Relaxed structures from a DFT study of WSi2 (I4/mmm); C11b structure, in uniaxial strain normal to (110)

They can include metastable forms, forms that only their symmetry keeps from distorting, and reference structures, such as a clean host or a free molecule. Many lattices were held, and may come from another functional.

The crystal (WSi2), relaxed in r2SCAN with its uniaxial tensile strain held at 1.2% and no other strain:
{"group": "Fmmm", "cell": {"a": 4.54, "b": 4.595, "c": 7.8}, "sites": [["Si", "8i", 0, 0, 0.335], ["W", "4a", 0, 0, 0]]}

The crystal (WSi2), relaxed in r2SCAN with its uniaxial tensile strain held at 3% and no other strain:
{"group": "Fmmm", "cell": {"a": 4.54, "b": 4.677, "c": 7.8}, "sites": [["Si", "8i", 0, 0, 0.3353], ["W", "4a", 0, 0, 0]]}

The crystal (WSi2), relaxed in r2SCAN with its uniaxial tensile strain held at 6% and no other strain:
{"group": "Fmmm", "cell": {"a": 4.54, "b": 4.813, "c": 7.8}, "sites": [["Si", "8i", 0, 0, 0.3355], ["W", "4a", 0, 0, 0]]}

The crystal (WSi2), relaxed in r2SCAN with its uniaxial tensile strain held at 9% and no other strain:
{"group": "Fmmm", "cell": {"a": 4.54, "b": 4.949, "c": 7.8}, "sites": [["Si", "8i", 0, 0, 0.3357], ["W", "4a", 0, 0, 0]]}

The crystal (WSi2), relaxed in r2SCAN with its uniaxial tensile strain held at 12% and no other strain:
{"group": "Fmmm", "cell": {"a": 4.54, "b": 5.085, "c": 7.8}, "sites": [["Si", "8i", 0, 0, 0.3358], ["W", "4a", 0, 0, 0]]}

The crystal (WSi2), relaxed in r2SCAN with its uniaxial tensile strain held at 15% and no other strain:
{"group": "Fmmm", "cell": {"a": 4.54, "b": 5.222, "c": 7.8}, "sites": [["Si", "8i", 0, 0, 0.3358], ["W", "4a", 0, 0, 0]]}

The crystal (WSi2), relaxed in r2SCAN with its uniaxial tensile strain held at 18% and no other strain:
{"group": "Fmmm", "cell": {"a": 4.54, "b": 5.358, "c": 7.8}, "sites": [["Si", "8i", 0, 0, 0.3358], ["W", "4a", 0, 0, 0]]}

The crystal (WSi2), relaxed in r2SCAN with its uniaxial tensile strain held at 24% and no other strain:
{"group": "Fmmm", "cell": {"a": 4.54, "b": 5.63, "c": 7.8}, "sites": [["Si", "8i", 0, 0, 0.3356], ["W", "4a", 0, 0, 0]]}

The crystal (WSi2), relaxed in r2SCAN with its uniaxial tensile strain held at 27% and no other strain:
{"group": "Fmmm", "cell": {"a": 4.54, "b": 5.766, "c": 7.8}, "sites": [["Si", "8i", 0, 0, 0.3355], ["W", "4a", 0, 0, 0]]}

The crystal (WSi2), relaxed in r2SCAN with its uniaxial tensile strain held at 21% and no other strain:
{"group": "Fmmm", "cell": {"a": 4.54, "b": 5.494, "c": 7.8}, "sites": [["Si", "8i", 0, 0, 0.3357], ["W", "4a", 0, 0, 0]]}

The crystal (WSi2), relaxed in PBEsol with its uniaxial tensile strain held at 1.2% and no other strain:
{"group": "Fmmm", "cell": {"a": 4.53, "b": 4.585, "c": 7.816}, "sites": [["Si", "8i", 0, 0, 0.3347], ["W", "4a", 0, 0, 0]]}

The crystal (WSi2), relaxed in PBEsol with its uniaxial tensile strain held at 3% and no other strain:
{"group": "Fmmm", "cell": {"a": 4.53, "b": 4.666, "c": 7.816}, "sites": [["Si", "8i", 0, 0, 0.335], ["W", "4a", 0, 0, 0]]}

The crystal (WSi2), relaxed in PBEsol with its uniaxial tensile strain held at 6% and no other strain:
{"group": "Fmmm", "cell": {"a": 4.53, "b": 4.802, "c": 7.816}, "sites": [["Si", "8i", 0, 0, 0.3351], ["W", "4a", 0, 0, 0]]}

The crystal (WSi2), relaxed in PBEsol with its uniaxial tensile strain held at 9% and no other strain:
{"group": "Fmmm", "cell": {"a": 4.53, "b": 4.938, "c": 7.816}, "sites": [["Si", "8i", 0, 0, 0.3353], ["W", "4a", 0, 0, 0]]}

The crystal (WSi2), relaxed in PBEsol with its uniaxial tensile strain held at 12% and no other strain:
{"group": "Fmmm", "cell": {"a": 4.53, "b": 5.074, "c": 7.816}, "sites": [["Si", "8i", 0, 0, 0.3353], ["W", "4a", 0, 0, 0]]}

The crystal (WSi2), relaxed in PBEsol with its uniaxial tensile strain held at 15% and no other strain:
{"group": "Fmmm", "cell": {"a": 4.53, "b": 5.21, "c": 7.816}, "sites": [["Si", "8i", 0, 0, 0.3353], ["W", "4a", 0, 0, 0]]}

The crystal (WSi2), relaxed in PBEsol with its uniaxial tensile strain held at 18% and no other strain:
{"group": "Fmmm", "cell": {"a": 4.53, "b": 5.346, "c": 7.816}, "sites": [["Si", "8i", 0, 0, 0.3353], ["W", "4a", 0, 0, 0]]}

The crystal (WSi2), relaxed in PBEsol with its uniaxial tensile strain held at 21% and no other strain:
{"group": "Fmmm", "cell": {"a": 4.53, "b": 5.482, "c": 7.816}, "sites": [["Si", "8i", 0, 0, 0.3352], ["W", "4a", 0, 0, 0]]}

The crystal (WSi2), relaxed in PBEsol with its uniaxial tensile strain held at 27% and no other strain:
{"group": "Fmmm", "cell": {"a": 4.53, "b": 5.754, "c": 7.816}, "sites": [["Si", "8i", 0, 0, 0.3349], ["W", "4a", 0, 0, 0]]}

The crystal (WSi2), relaxed in PBEsol with its uniaxial tensile strain held at 30% and no other strain:
{"group": "Fmmm", "cell": {"a": 4.53, "b": 5.889, "c": 7.816}, "sites": [["Si", "8i", 0, 0, 0.3348], ["W", "4a", 0, 0, 0]]}

The crystal (WSi2), relaxed in PBEsol with its uniaxial tensile strain held at 24% and no other strain:
{"group": "Fmmm", "cell": {"a": 4.53, "b": 5.618, "c": 7.816}, "sites": [["Si", "8i", 0, 0, 0.335], ["W", "4a", 0, 0, 0]]}

The crystal (WSi2), relaxed in RPBE with its uniaxial tensile strain held at 1.2% and no other strain:
{"group": "Fmmm", "cell": {"a": 4.583, "b": 4.638, "c": 7.89}, "sites": [["Si", "8i", 0, 0, 0.3347], ["W", "4a", 0, 0, 0]]}

The crystal (WSi2), relaxed in RPBE with its uniaxial tensile strain held at 3% and no other strain:
{"group": "Fmmm", "cell": {"a": 4.583, "b": 4.721, "c": 7.89}, "sites": [["Si", "8i", 0, 0, 0.335], ["W", "4a", 0, 0, 0]]}

The crystal (WSi2), relaxed in RPBE with its uniaxial tensile strain held at 6% and no other strain:
{"group": "Fmmm", "cell": {"a": 4.583, "b": 4.858, "c": 7.89}, "sites": [["Si", "8i", 0, 0, 0.3351], ["W", "4a", 0, 0, 0]]}

The crystal (WSi2), relaxed in RPBE with its uniaxial tensile strain held at 9% and no other strain:
{"group": "Fmmm", "cell": {"a": 4.583, "b": 4.996, "c": 7.89}, "sites": [["Si", "8i", 0, 0, 0.3354], ["W", "4a", 0, 0, 0]]}

The crystal (WSi2), relaxed in RPBE with its uniaxial tensile strain held at 12% and no other strain:
{"group": "Fmmm", "cell": {"a": 4.583, "b": 5.133, "c": 7.89}, "sites": [["Si", "8i", 0, 0, 0.3354], ["W", "4a", 0, 0, 0]]}

The crystal (WSi2), relaxed in RPBE with its uniaxial tensile strain held at 15% and no other strain:
{"group": "Fmmm", "cell": {"a": 4.583, "b": 5.271, "c": 7.89}, "sites": [["Si", "8i", 0, 0, 0.3355], ["W", "4a", 0, 0, 0]]}

The crystal (WSi2), relaxed in RPBE with its uniaxial tensile strain held at 18% and no other strain:
{"group": "Fmmm", "cell": {"a": 4.583, "b": 5.408, "c": 7.89}, "sites": [["Si", "8i", 0, 0, 0.3354], ["W", "4a", 0, 0, 0]]}

The crystal (WSi2), relaxed in RPBE with its uniaxial tensile strain held at 27% and no other strain:
{"group": "Fmmm", "cell": {"a": 4.583, "b": 5.821, "c": 7.89}, "sites": [["Si", "8i", 0, 0, 0.3351], ["W", "4a", 0, 0, 0]]}

The crystal (WSi2), relaxed in RPBE with its uniaxial tensile strain held at 30% and no other strain:
{"group": "Fmmm", "cell": {"a": 4.583, "b": 5.958, "c": 7.89}, "sites": [["Si", "8i", 0, 0, 0.3351], ["W", "4a", 0, 0, 0]]}

The crystal (WSi2), relaxed in RPBE with its uniaxial tensile strain held at 21% and no other strain:
{"group": "Fmmm", "cell": {"a": 4.583, "b": 5.546, "c": 7.89}, "sites": [["Si", "8i", 0, 0, 0.3353], ["W", "4a", 0, 0, 0]]}

The crystal (WSi2), relaxed in RPBE with its uniaxial tensile strain held at 24% and no other strain:
{"group": "Fmmm", "cell": {"a": 4.583, "b": 5.683, "c": 7.89}, "sites": [["Si", "8i", 0, 0, 0.3352], ["W", "4a", 0, 0, 0]]}
